Relaxed crystal structures

LaN (F-43m), relaxed in r2SCAN:
{"group": "F-43m", "cell": {"a": 5.602}, "sites": [["La", "4a", 0, 0, 0], ["N", "4c", 0.25, 0.25, 0.25]]}

KF (F-43m), relaxed in r2SCAN:
{"group": "F-43m", "cell": {"a": 5.866}, "sites": [["K", "4a", 0, 0, 0], ["F", "4c", 0.25, 0.25, 0.25]]}
